Relaxed surfaces of Cu2Au3 (I4/mmm)

Miller indices refer to the conventional cell with roughly a = 2.9 Å, c = 19.1 Å. A slab's termination, or an adsorbate's site, needn't be the most stable one. Unless it was free, the lattice is the bulk crystal's, which may come from another functional.

A (105) slab (12 Au and 8 Cu atoms), relaxed in RPBE:
20
Lattice="2.922 0 0 -1.461 11.9261 0 0 0 21.3463" pbc="T T F"
Au 1.458 10.279 7.09
Cu 1.458 0.686 7.211
Au -0.004 3.041 7.162
Au 1.458 5.631 7.174
Cu -0.004 7.93 7.373
Cu -0.002 10.835 9.316
Au -0.002 1.215 9.442
Cu -0.002 6.178 9.41
Au 1.459 8.525 9.635
Au 1.459 3.879 9.745
Au 1.463 11.024 11.601
Au 1.463 6.378 11.711
Au 1.463 1.762 11.904
Cu 0.002 8.725 11.936
Cu 0.002 4.069 12.031
Cu 0.004 6.973 13.974
Cu 0.003 2.291 14.135
Au 1.464 9.272 14.173
Au 0.004 11.862 14.184
Au 1.464 4.624 14.256

A (105) slab with CO added as an adsorbate (24 Au, 1 C, 16 Cu and 1 O atoms), relaxed in RPBE with the first 20 atoms held:
42
Lattice="5.844 0 0 -1.461 11.9261 0 0 0 21.3463" pbc="T T F"
Au 1.458 10.279 5.84
Au 4.38 10.279 5.84
Au -0.004 3.041 5.912
Au 2.918 3.041 5.912
Au 1.458 5.631 5.924
Au 4.38 5.631 5.924
Cu 1.458 0.686 5.961
Cu 4.38 0.686 5.961
Cu -0.004 7.93 6.123
Cu 2.918 7.93 6.123
Cu -0.002 10.835 8.066
Cu 2.92 10.835 8.066
Au -0.002 1.215 8.192
Au 2.92 1.215 8.192
Cu -0.002 6.178 8.16
Cu 2.92 6.178 8.16
Au 1.459 8.525 8.385
Au 4.381 8.525 8.385
Au 1.459 3.879 8.495
Au 4.381 3.879 8.495
Au 1.458 10.991 10.323
Au 4.379 10.999 10.337
Au 1.459 6.352 10.442
Au 4.38 6.35 10.439
Au 1.438 1.735 10.69
Au 4.401 1.738 10.691
Cu -0.004 8.691 10.681
Cu 2.92 8.692 10.681
Cu -0.001 4.036 10.785
Cu 2.916 4.024 10.768
Cu -0.01 6.904 12.707
Cu 2.926 6.915 12.712
Cu 2.916 2.233 12.863
Au 1.455 9.164 12.947
Au 4.381 9.181 12.943
Au 0.016 11.72 12.887
Au 2.898 11.72 12.885
Cu 0 2.191 13.036
Au 1.474 4.601 12.98
Au 4.364 4.598 12.977
C -0.011 2.161 14.922
O -0.019 2.138 16.07

A (105) slab with CO added as an adsorbate (24 Au, 1 C, 16 Cu and 1 O atoms), relaxed in RPBE with the first 20 atoms held:
42
Lattice="5.844 0 0 -1.461 11.9261 0 0 0 21.3463" pbc="T T F"
Au 1.458 10.279 5.84
Au 4.38 10.279 5.84
Au -0.004 3.041 5.912
Au 2.918 3.041 5.912
Au 1.458 5.631 5.924
Au 4.38 5.631 5.924
Cu 1.458 0.686 5.961
Cu 4.38 0.686 5.961
Cu -0.004 7.93 6.123
Cu 2.918 7.93 6.123
Cu -0.002 10.835 8.066
Cu 2.92 10.835 8.066
Au -0.002 1.215 8.192
Au 2.92 1.215 8.192
Cu -0.002 6.178 8.16
Cu 2.92 6.178 8.16
Au 1.459 8.525 8.385
Au 4.381 8.525 8.385
Au 1.459 3.879 8.495
Au 4.381 3.879 8.495
Au 1.465 11.018 10.335
Au 4.373 11.024 10.335
Au 1.458 6.376 10.449
Au 4.381 6.353 10.434
Au 1.46 1.723 10.634
Cu -0.009 8.712 10.679
Cu 2.925 8.71 10.675
Au 4.381 1.796 10.781
Cu 0.029 4.047 10.776
Cu 2.887 4.047 10.777
Cu -0.052 6.923 12.711
Cu 2.968 6.92 12.711
Au 1.469 9.169 12.936
Au 4.368 9.2 12.943
Au 0.005 11.666 12.867
Au 2.922 11.794 12.935
Cu 0.082 2.21 13.012
Cu 2.834 2.215 13.012
Au 4.38 4.529 12.976
Au 1.459 4.712 13
C 1.452 2.24 14.494
O 1.46 2.23 15.662
